Relaxed surfaces of LaTh3Cr8Si8 (P4/mmm)

Miller indices refer to the conventional cell with roughly a = 5.7 Å, c = 10.5 Å. A slab's termination, or an adsorbate's site, needn't be the most stable one. Unless it was free, the lattice is the bulk crystal's, which may come from another functional.

A (001) slab (16 Cr, 2 La, 16 Si and 6 Th atoms), relaxed in PBEsol:
40
Lattice="5.7078 0 0 0 11.4156 0 0 0 26.0272" pbc="T T F"
La 0 0.051 7.935
Th 2.854 8.511 8.247
Si 2.854 11.385 8.841
Si 0 8.678 8.958
Si 2.854 5.775 9.389
Si 0 2.685 9.479
Cr 1.264 7.231 10.419
Cr 4.443 7.231 10.419
Cr 1.429 10.085 10.399
Cr 4.279 10.085 10.399
Cr 1.623 1.261 10.469
Cr 4.085 1.261 10.469
Cr 1.437 4.255 10.508
Cr 4.271 4.255 10.508
Si 2.854 8.588 11.675
Si 0 0.014 11.786
Si 2.854 2.825 11.837
Si 0 5.713 11.774
Th 2.854 5.712 12.898
Th 0 2.857 12.978
Th 0 8.565 13.049
Th 2.854 0.004 13.129
Si 0 5.722 14.241
Si 2.854 8.533 14.19
Si 0 0.005 14.253
Si 2.854 2.88 14.352
Cr 1.437 9.963 15.52
Cr 4.271 9.963 15.519
Cr 1.265 1.523 15.609
Cr 4.444 1.523 15.609
Cr 1.429 4.377 15.628
Cr 4.279 4.377 15.628
Cr 1.623 6.969 15.558
Cr 4.085 6.969 15.559
Si 0 8.393 16.548
Si 2.854 0.067 16.638
Si 0 2.97 17.069
Si 2.854 5.678 17.186
Th 2.854 2.803 17.78
La 0 5.759 18.092

A (001) slab (8 Cr, 1 La, 8 Si and 3 Th atoms), relaxed in PBEsol with the first 10 atoms held:
20
Lattice="5.7078 0 0 0 5.7078 0 0 0 24.7761" pbc="T T F"
Cr 1.432 1.432 10.432
Cr 4.276 1.432 10.432
Cr 1.432 4.276 10.432
Cr 4.276 4.276 10.432
Si 0 0 11.773
Si 2.854 2.854 11.783
Th 2.854 0 13.014
Th 0 2.854 13.014
Si 2.854 2.854 14.244
Si 0 0 14.254
La 0 0 7.954
Th 2.854 2.854 8.189
Si 2.854 0 9.022
Si 0 2.854 9.022
Cr 1.429 1.429 15.535
Cr 4.279 1.429 15.535
Cr 1.429 4.279 15.535
Cr 4.279 4.279 15.535
Si 2.854 0 16.725
Si 0 2.854 16.725

A (113) slab (32 Cr, 4 La, 32 Si and 12 Th atoms, net moment 0.2 μB), relaxed in PBEsol:
80
Lattice="8.0721 0 0 4.036 15.9531 0 0 0 24.8699" pbc="T T F"
Si 1.986 5.692 7.985
Si 6.086 5.692 7.985
Cr 8.072 0.156 8.088
Cr 4.036 0.119 8.154
Si 8.072 13.669 8.189
La 4.036 3.569 8.318
Si 4.036 13.703 8.261
Th 8.072 3.598 8.486
Cr 2.022 7.956 8.549
Cr 6.05 7.956 8.549
Th 6.052 11.525 8.643
Th 10.092 11.525 8.643
Si 2.012 1.308 8.806
Si 6.06 1.308 8.806
Si 4.036 9.261 8.837
Si 8.072 9.255 8.822
Cr 6.077 14.793 9.112
Cr 10.068 14.793 9.112
Cr 4.036 6.759 9.162
Cr 8.072 6.77 9.163
Cr 2.025 5.449 10.405
Cr 6.048 5.449 10.405
Cr 8.072 13.231 10.595
Si 2.027 3.008 10.675
Si 6.045 3.008 10.675
Cr 4.036 13.235 10.653
Si 4.036 10.844 10.847
Si 8.072 10.836 10.825
Th 4.036 0.645 11.093
La 8.072 0.642 11.127
Th 6.053 8.578 11.238
Th 10.091 8.578 11.238
Si 4.036 6.246 11.52
Si 8.072 6.235 11.515
Si 6.068 14.284 11.469
Si 10.076 14.284 11.469
Cr 4.036 3.853 11.739
Cr 6.066 11.87 11.712
Cr 10.078 11.87 11.712
Cr 8.072 3.828 11.762
Cr 2.044 2.4 13.053
Cr 6.028 2.4 13.053
Cr 4.036 10.249 13.208
Cr 8.072 10.271 13.196
Si 4.036 7.839 13.418
Si 8.072 7.854 13.425
Si 6.056 15.939 13.361
Si 10.088 15.939 13.361
Th 2.005 5.552 13.736
Th 6.067 5.552 13.736
Th 4.036 13.569 13.659
La 8.072 13.606 13.735
Si 8.072 3.153 14.112
Si 4.036 3.28 14.11
Si 6.045 11.304 14.093
Si 10.099 11.304 14.093
Cr 6.047 8.901 14.223
Cr 10.098 8.901 14.223
Cr 4.036 0.896 14.337
Cr 8.072 0.706 14.544
Cr 4.036 7.296 15.746
Cr 6.008 15.411 15.737
Cr 10.136 15.411 15.737
Cr 8.072 7.269 15.75
Si 4.036 4.849 16.036
Si 8.072 4.815 16.024
Si 6.039 12.9 16.052
Si 10.106 12.9 16.052
Th 2.032 2.579 16.324
Th 6.04 2.579 16.324
Th 8.072 10.584 16.251
La 4.036 10.619 16.416
Cr 4.036 14.242 16.374
Si 6.072 8.397 16.598
Si 10.072 8.397 16.598
Cr 2.008 6.002 16.685
Cr 6.064 6.002 16.685
Cr 8.072 14.042 16.702
Si 4.036 0.471 16.752
Si 8.072 0.547 16.985

A (101) slab (24 Cr, 3 La, 24 Si and 9 Th atoms), relaxed in PBEsol with the first 20 atoms held:
60
Lattice="5.7078 0 0 0 11.8521 0 0 0 29.3508" pbc="T T F"
Si 2.854 5.258 12.822
Si 2.854 11.202 12.832
Th 0 0.428 13.425
Cr 1.432 3.376 13.421
Cr 4.276 3.376 13.421
La 0 6.355 13.425
Cr 1.432 9.333 13.428
Cr 4.276 9.333 13.428
Si 2.854 1.507 14.017
Si 2.854 7.451 14.027
Si 0 3.884 15.323
Si 0 9.819 15.328
Cr 1.432 2.006 15.914
Cr 4.276 2.006 15.914
Th 2.854 4.98 15.926
Cr 1.432 7.955 15.938
Cr 4.276 7.955 15.938
Th 2.854 10.906 15.926
Si 0 0.142 16.524
Si 0 6.077 16.528
Si 2.854 1.837 7.882
Si 2.854 7.707 7.94
La 0 8.898 8.269
Th 0 2.962 8.414
Cr 1.404 0.075 8.691
Cr 4.304 0.075 8.691
Cr 1.369 5.939 8.672
Cr 4.339 5.939 8.672
Si 2.854 4.038 8.802
Si 2.854 9.962 8.856
Si 0 0.795 10.478
Si 0 6.729 10.454
Cr 1.507 4.805 10.774
Cr 4.201 4.805 10.774
Cr 1.506 10.747 10.806
Cr 4.202 10.747 10.806
Th 2.854 1.857 10.978
Th 2.854 7.776 10.986
Si 0 3.011 11.492
Si 0 8.937 11.481
Si 2.854 2.4 17.861
Si 2.854 8.349 17.865
La 0 3.561 18.377
Th 0 9.482 18.378
Cr 1.334 0.594 18.561
Cr 4.374 0.594 18.562
Cr 1.349 6.552 18.556
Cr 4.359 6.552 18.556
Si 2.854 4.636 18.889
Si 2.854 10.555 18.885
Si 0 7.266 20.539
Si 0 1.351 20.56
Cr 1.496 5.349 20.723
Cr 4.212 5.349 20.723
Cr 1.472 11.27 20.697
Cr 4.235 11.27 20.697
Th 2.854 2.43 20.937
Th 2.854 8.356 20.931
Si 0 3.576 21.472
Si 0 9.491 21.457

A (114) slab (40 Cr, 5 La, 40 Si and 15 Th atoms, net moment 0.9 μB), relaxed in PBEsol with the first 30 atoms held:
100
Lattice="8.0721 0 0 0 19.1971 0 0 0 26.6388" pbc="T T F"
Cr 2.025 4.207 12.214
Cr 6.047 4.207 12.214
Th 0 9.015 12.227
La 4.036 9.015 12.227
Si 2.018 11.389 12.188
Si 6.054 11.389 12.188
Cr 2.025 13.822 12.241
Cr 6.047 13.822 12.241
Si 2.018 6.641 12.267
Si 6.054 6.641 12.267
Si 0 0.082 13.262
Si 4.036 0.087 13.271
Cr 0 2.504 13.31
Cr 4.036 2.515 13.303
Cr 0 12.12 13.336
Cr 4.036 12.131 13.329
Th 2.018 16.916 13.319
Th 6.054 16.916 13.319
Si 0 14.547 13.368
Si 4.036 14.553 13.376
Cr 2.011 0.813 14.398
Cr 6.061 0.813 14.398
La 0 5.62 14.411
Th 4.036 5.62 14.411
Si 2.018 7.994 14.371
Si 6.054 7.994 14.371
Cr 2.011 10.428 14.424
Cr 6.061 10.428 14.424
Si 2.018 3.246 14.451
Si 6.054 3.246 14.451
Si 2.046 17.966 7.92
Si 6.026 17.966 7.92
La 4.036 15.773 7.965
Cr 2.017 1.135 8.168
Cr 6.055 1.135 8.168
Th 0 15.941 8.19
Si 0 6.625 8.862
Si 4.036 6.652 8.932
Cr 0 18.918 8.932
Si 0 2.187 8.969
Si 4.036 2.181 8.965
Th 2.021 4.475 9.041
Th 6.051 4.475 9.041
Cr 4.036 18.906 8.962
Cr 0 8.985 9.249
Cr 4.036 9.038 9.18
Si 2.042 14.601 9.932
Si 6.03 14.601 9.932
Cr 1.997 7.547 10.002
Cr 6.075 7.547 10.002
La 0 12.351 9.996
Si 2.023 10.042 10.068
Si 6.049 10.042 10.068
Th 4.036 12.351 10.148
Cr 2.03 17.016 10.195
Cr 6.042 17.016 10.195
Th 2.016 1.076 11.135
Th 6.056 1.076 11.135
Si 0 3.441 11.098
Si 4.036 3.425 11.086
Cr 0 15.448 11.11
Cr 4.036 15.473 11.115
Cr 0 5.846 11.185
Cr 4.036 5.817 11.227
Si 0 17.908 11.155
Si 4.036 17.92 11.181
Cr 0 8.839 15.401
Cr 4.036 8.811 15.443
Si 0 15.946 15.434
Si 4.036 15.953 15.443
Si 4.036 11.214 15.543
Th 2.02 13.595 15.519
Th 6.052 13.595 15.519
Cr 0 18.368 15.531
Cr 4.036 18.378 15.541
Si 0 11.228 15.558
Cr 2.012 16.918 16.309
Cr 6.061 16.918 16.309
Th 0 2.243 16.518
Si 2.013 4.582 16.574
Si 6.059 4.582 16.574
Cr 2.038 7.085 16.634
Cr 6.034 7.085 16.634
Si 1.994 0.021 16.711
Si 6.078 0.021 16.711
La 4.036 2.26 16.675
Cr 4.036 5.656 17.393
Cr 0 5.608 17.456
Th 2.017 10.184 17.596
Th 6.055 10.184 17.596
Cr 0 14.961 17.614
Cr 4.036 14.96 17.614
Si 0 8 17.694
Si 0 12.499 17.684
Si 4.036 12.498 17.672
Si 4.036 8.025 17.761
Si 2.02 15.89 18.356
Si 6.052 15.89 18.356
Cr 2.021 13.527 18.528
Cr 6.051 13.527 18.528
